Relaxed crystal structures

CrSnF6 (I4/mmm), relaxed in r2SCAN+U:
{"group": "I4/mmm", "cell": {"a": 5.647, "c": 8.39}, "sites": [["Cr", "2a", 0, 0, 0], ["Sn", "2b", 0, 0, 0.5], ["F", "4e", 0, 0, 0.268], ["F", "8h", 0.2506, 0.2506, 0]]}

KCrN2F4 (I-4m2), relaxed in r2SCAN+U:
{"group": "I-4m2", "cell": {"a": 6.683, "c": 5.38}, "sites": [["K", "2c", 0, 0.5, 0.25], ["Cr", "2a", 0, 0, 0], ["F", "8g", 0.1965, 0.1965, 0], ["N", "4e", 0, 0, 0.3987]]}

CrOF3 (Cm), relaxed in r2SCAN+U:
{"group": "Cm", "cell": {"a": 7.147, "b": 10.313, "c": 5.116, "beta": 118.35}, "sites": [["Cr", "2a", 0, 0, 0], ["Cr", "2a", 0.4811, 0, 0.6784], ["O", "2a", 0.1901, 0, 0.3286], ["O", "2a", 0.7845, 0, 0.0209], ["F", "4b", 0.0115, 0.132, 0.8205], ["F", "4b", 0.0619, 0.3783, 0.5094], ["F", "4b", 0.4053, 0.1197, 0.8562]]}

CrF3 (R-3c), relaxed in HSE06:
{"group": "R-3c", "cell": {"a": 5.124, "c": 13.184}, "sites": [["Cr", "6b", 0, 0, 0], ["F", "18e", 0.5949, 0, 0.25]]}
